Relaxed structures: P42/mnm MgF2(101) on Fdd2 PdF4(010)

2 cells of MgF2(101) on 2 of PdF4(010), with [10-1] along [001]; the film is strained by +1.7% and −0.8% in the plane and −0.2% along its normal. The learned potential PET-MAD placed the film on the substrate, for up to three pairs of terminations. DFT then relaxed up to 6 Å on each side of the interface, with the rest of the substrate held and the rest of the film rigid, and the same atoms of each slab alone.

The interface (144 F, 32 Mg and 20 Pd atoms), relaxed in r2SCAN+rVV10:
196
Lattice="-2.9225 4.7607 0 -7.7551 -4.7607 0 0 0 57.6" pbc="T T F"
F -8.243 -2.191 6.868
F -5.826 2.57 6.868
F -5.47 -2.217 7.498
F -3.054 2.543 7.498
Pd -6.815 2.267 8.398
Pd -1.476 2.267 8.398
F -9.039 -0.758 8.974
F -3.7 -0.758 8.974
F -7.534 -3.074 9.297
F -5.117 1.687 9.297
F -6.314 -0.714 9.925
F -3.898 4.046 9.925
F -7.827 1.696 10.01
F -2.488 1.696 10.01
Pd -6.574 -2.323 10.801
Pd -4.157 2.438 10.801
F -8.156 -1.747 11.56
F -5.74 3.014 11.56
F -9.648 0.63 11.667
F -4.309 0.63 11.667
F -5.521 -1.742 12.329
F -3.104 3.018 12.329
F -6.934 0.602 12.352
F -1.596 0.602 12.352
Pd -5.382 0.071 13.184
Pd -0.043 0.071 13.184
F -7.557 -3.054 14.018
F -9.042 -0.637 14.031
F -3.703 -0.637 14.031
F -5.141 1.707 14.018
F -6.373 -0.637 14.697
F -7.81 1.707 14.71
F -2.471 1.707 14.71
F -3.957 4.124 14.697
Pd -8.052 0.071 15.544
Pd -2.713 0.071 15.544
F -8.181 -1.747 16.39
F -9.62 0.596 16.377
F -4.281 0.596 16.377
F -5.764 3.014 16.39
F -5.489 -1.784 17.07
F -6.972 0.634 17.057
F -1.633 0.634 17.057
F -3.073 2.976 17.07
Pd -3.921 -2.31 17.903
Pd -1.505 2.451 17.903
F -7.581 -3.017 18.749
F -9.018 -0.673 18.736
F -3.68 -0.673 18.736
F -5.165 1.743 18.749
F -6.349 -0.673 19.429
F -7.834 1.743 19.416
F -2.495 1.744 19.416
F -3.933 4.087 19.429
Pd -6.59 -2.31 20.262
Pd -4.174 2.451 20.262
F -8.159 -1.784 21.096
F -9.642 0.634 21.109
F -4.303 0.634 21.109
F -5.742 2.976 21.096
F -5.511 -1.746 21.776
F -6.951 0.596 21.788
F -1.612 0.596 21.788
F -3.095 3.014 21.776
Pd -5.382 0.071 22.622
Pd -0.043 0.071 22.622
F -7.557 -3.054 23.455
F -9.042 -0.637 23.468
F -3.703 -0.637 23.468
F -5.141 1.707 23.455
F -6.373 -0.637 24.135
F -7.81 1.707 24.148
F -2.471 1.707 24.148
F -3.957 4.124 24.135
Pd -8.052 0.071 24.981
Pd -2.713 0.071 24.981
F -8.195 -1.751 25.829
F -2.858 -1.745 25.828
F -9.617 0.588 25.807
F -4.279 0.594 25.804
F -5.488 -1.815 26.528
F -6.973 0.626 26.494
F -1.658 0.641 26.505
F -3.066 2.994 26.553
Pd -3.914 -2.319 27.347
Pd -9.251 -2.303 27.359
F -7.547 -3.031 28.152
F -8.979 -0.683 28.193
F -3.679 -0.689 28.175
F -5.131 1.791 28.177
F -6.298 -0.76 28.932
F -1.043 -0.605 28.917
F -7.795 1.683 28.872
F -2.493 1.808 28.906
Pd -6.546 -2.436 29.7
Pd -4.174 2.483 29.713
F -6.787 -4.159 30.567
F -8.099 -1.852 30.593
F -4.331 0.776 30.605
F -5.797 2.982 30.552
F -5.632 -1.87 31.317
F -3.159 2.968 31.298
F -1.736 0.529 31.585
F -6.975 0.576 31.571
Mg -7.778 -4.668 32.206
Mg -6.723 2.291 32.244
Mg -7.338 -1.107 32.317
Mg -3.367 1.056 32.313
F -3.942 -0.645 33.026
F -7.673 -2.884 33.096
F -9.009 -0.429 33.083
F -4.981 1.999 33.064
F -4.771 -2.808 33.983
F -0.848 -0.401 34.002
F -2.643 1.766 34.01
F -6.557 -0.605 34.052
Mg -8.623 -3.339 34.8
Mg -4.771 -0.988 34.81
Mg -8.196 0.229 34.81
Mg -4.263 2.617 34.806
F -6.862 -3.671 35.608
F -8.677 -1.511 35.597
F -2.976 -1.3 35.576
F -4.781 0.861 35.583
F -5.593 -1.376 36.569
F -7.418 0.791 36.556
F -1.72 1.006 36.556
F -3.54 3.169 36.565
Mg -6.111 -3.111 37.349
Mg -2.233 -0.731 37.349
Mg -5.634 0.459 37.349
Mg -1.756 2.84 37.349
F -7.73 -2.234 38.118
F -9.561 -0.083 38.118
F -3.852 0.146 38.118
F -5.683 2.298 38.118
F -5.38 -2.546 39.101
F -1.502 -0.165 39.101
F -6.469 0.065 39.102
F -2.591 2.445 39.102
Mg -6.997 -1.667 39.87
Mg -3.12 0.714 39.87
Mg -6.521 1.904 39.87
Mg -2.643 4.284 39.87
F -7.525 -3.399 40.639
F -3.647 -1.019 40.639
F -8.617 -0.79 40.639
F -4.739 1.59 40.639
F -6.266 -1.101 41.622
F -2.389 1.279 41.622
F -7.356 1.509 41.623
F -3.478 3.89 41.623
Mg -4.485 -1.413 42.391
Mg -7.884 -0.222 42.391
Mg -0.607 0.968 42.391
Mg -4.007 2.158 42.391
F -8.411 -1.955 43.16
F -4.534 0.426 43.16
F -9.503 0.654 43.16
F -5.626 3.035 43.16
F -5.32 -1.807 44.144
F -7.153 0.343 44.143
F -1.442 0.573 44.144
F -3.275 2.723 44.143
Mg -5.848 -3.539 44.912
Mg -1.971 -1.158 44.912
Mg -5.371 0.032 44.912
Mg -1.494 2.412 44.912
F -7.467 -2.662 45.681
F -9.298 -0.511 45.681
F -3.59 -0.282 45.681
F -5.42 1.87 45.681
F -5.11 -2.994 46.675
F -1.233 -0.613 46.675
F -6.189 -0.379 46.676
F -2.311 2.001 46.676
Mg -6.706 -2.102 47.445
Mg -2.829 0.278 47.445
Mg -6.263 1.447 47.446
Mg -2.386 3.827 47.446
F -7.257 -3.844 48.159
F -3.38 -1.464 48.159
F -8.339 -1.235 48.161
F -4.462 1.146 48.161
F -6.001 -1.557 49.27
F -2.123 0.823 49.27
F -7.07 1.065 49.27
F -3.193 3.445 49.27
Mg -7.993 -4.135 49.943
Mg -4.115 -1.754 49.943
Mg -7.748 -0.706 49.943
Mg -3.87 1.675 49.943
F -8.117 -2.413 50.733
F -4.239 -0.033 50.733
F -9.224 0.186 50.734
F -5.346 2.567 50.734

The strained slab of P42/mnm MgF2(101) alone (64 F and 32 Mg atoms), relaxed in r2SCAN+rVV10:
96
Lattice="-2.9225 4.7607 0 -7.7551 -4.7607 0 0 0 33.6" pbc="T T F"
F -5.669 -2.092 7.201
F -1.792 0.288 7.201
F -6.767 0.511 7.201
F -2.89 2.892 7.201
Mg -7.147 -1.194 7.977
Mg -3.269 1.186 7.977
Mg -6.899 2.235 7.977
Mg -3.022 4.616 7.977
F -7.828 -2.96 8.655
F -3.95 -0.58 8.655
F -8.895 -0.337 8.655
F -5.017 2.043 8.655
F -4.708 -2.814 9.764
F -6.559 -0.672 9.763
F -0.831 -0.434 9.764
F -2.681 1.708 9.764
Mg -4.752 -0.962 10.475
Mg -8.191 0.205 10.475
Mg -0.874 1.418 10.475
Mg -4.313 2.585 10.475
F -6.858 -3.657 11.249
F -8.713 -1.518 11.249
F -2.98 -1.276 11.249
F -4.835 0.862 11.249
F -5.575 -1.387 12.247
F -7.439 0.747 12.247
F -1.698 0.994 12.247
F -3.562 3.127 12.247
Mg -6.122 -3.122 13.02
Mg -2.244 -0.741 13.02
Mg -5.645 0.449 13.019
Mg -1.767 2.829 13.019
F -7.741 -2.245 13.789
F -9.572 -0.093 13.788
F -3.864 0.136 13.789
F -5.694 2.287 13.788
F -5.391 -2.556 14.771
F -1.513 -0.176 14.771
F -6.48 0.054 14.773
F -2.603 2.435 14.773
Mg -7.009 -1.677 15.541
Mg -3.131 0.703 15.541
Mg -6.532 1.893 15.54
Mg -2.654 4.274 15.54
F -7.536 -3.41 16.309
F -3.658 -1.029 16.309
F -8.628 -0.801 16.31
F -4.75 1.58 16.31
F -6.277 -1.112 17.292
F -2.4 1.268 17.292
F -7.367 1.499 17.293
F -3.489 3.879 17.293
Mg -4.496 -1.423 18.061
Mg -7.895 -0.233 18.062
Mg -0.618 0.957 18.061
Mg -4.018 2.147 18.062
F -8.422 -1.965 18.83
F -4.545 0.415 18.83
F -9.514 0.644 18.831
F -5.637 3.024 18.831
F -5.331 -1.818 19.814
F -7.164 0.332 19.813
F -1.453 0.563 19.814
F -3.286 2.713 19.813
Mg -5.859 -3.549 20.583
Mg -1.982 -1.169 20.583
Mg -5.382 0.021 20.582
Mg -1.505 2.401 20.582
F -7.479 -2.672 21.352
F -9.309 -0.521 21.351
F -3.601 -0.292 21.352
F -5.432 1.859 21.351
F -5.121 -3.004 22.345
F -1.244 -0.624 22.345
F -6.2 -0.39 22.347
F -2.322 1.991 22.347
Mg -6.717 -2.112 23.116
Mg -2.84 0.268 23.116
Mg -6.274 1.436 23.116
Mg -2.397 3.817 23.116
F -7.268 -3.855 23.83
F -3.391 -1.475 23.83
F -8.351 -1.246 23.831
F -4.473 1.135 23.831
F -6.012 -1.568 24.941
F -2.134 0.813 24.941
F -7.081 1.054 24.94
F -3.204 3.434 24.94
Mg -8.004 -4.146 25.614
Mg -4.126 -1.765 25.614
Mg -7.759 -0.716 25.613
Mg -3.881 1.664 25.613
F -8.128 -2.424 26.403
F -4.251 -0.044 26.403
F -9.235 0.176 26.405
F -5.357 2.556 26.405
